Relaxed crystal structures

RhBi3 (Im-3), relaxed in r2SCAN:
{"group": "Im-3", "cell": {"a": 9.702}, "sites": [["Rh", "8c", 0.25, 0.25, 0.25], ["Bi", "24g", 0, 0.1575, 0.336]]}

RhTl3 (Pnma), relaxed in r2SCAN:
{"group": "Pnma", "cell": {"a": 7.469, "b": 8.311, "c": 6.177}, "sites": [["Rh", "4c", 0.8595, 0.25, 0.9658], ["Tl", "4c", 0.0289, 0.25, 0.3613], ["Tl", "8d", 0.1767, 0.0629, 0.8528]]}

RhTl3 (P42/mnm), relaxed in r2SCAN:
{"group": "P4_2/mnm", "cell": {"a": 7.25, "c": 7.486}, "sites": [["Rh", "4f", 0.1591, 0.1591, 0], ["Tl", "4c", 0, 0.5, 0], ["Tl", "8j", 0.3487, 0.3487, 0.2589]]}

RhTe3 (Im-3), relaxed in r2SCAN:
{"group": "Im-3", "cell": {"a": 9.616}, "sites": [["Rh", "8c", 0.25, 0.25, 0.25], ["Te", "24g", 0, 0.1495, 0.3237]]}

RhH3 (R-3c), relaxed in r2SCAN:
{"group": "R-3c", "cell": {"a": 4.188, "c": 10.796}, "sites": [["Rh", "6b", 0, 0, 0], ["H", "18e", 0.3195, 0, 0.25]]}

RhH3 (P4/nmm), relaxed in r2SCAN:
{"group": "P4/nmm", "origin": 1, "cell": {"a": 2.882, "c": 7.038}, "sites": [["Rh", "2c", 0, 0.5, 0.1705], ["H", "2a", 0, 0, 0], ["H", "4f", 0, 0, 0.3072]]}

Li3Rh (Pnma), relaxed in r2SCAN:
{"group": "Pnma", "cell": {"a": 4.69, "b": 8.84, "c": 5.495}, "sites": [["Rh", "4c", 0.9128, 0.25, 0.8405], ["Li", "4c", 0.9331, 0.25, 0.3603], ["Li", "8d", 0.2309, 0.0087, 0.8893]]}

RhIn3 (P63/mmc), relaxed in PBEsol:
{"group": "P6_3/mmc", "cell": {"a": 4.687, "c": 8.51}, "sites": [["Rh", "2c", "1/3", "2/3", 0.25], ["In", "2b", 0, 0, 0.25], ["In", "4f", "1/3", "2/3", 0.5749]]}

Li3Rh (P63/mmc), relaxed in r2SCAN:
{"group": "P6_3/mmc", "cell": {"a": 4.267, "c": 7.634}, "sites": [["Rh", "2c", "1/3", "2/3", 0.25], ["Li", "2b", 0, 0, 0.25], ["Li", "4f", "1/3", "2/3", 0.5799]]}
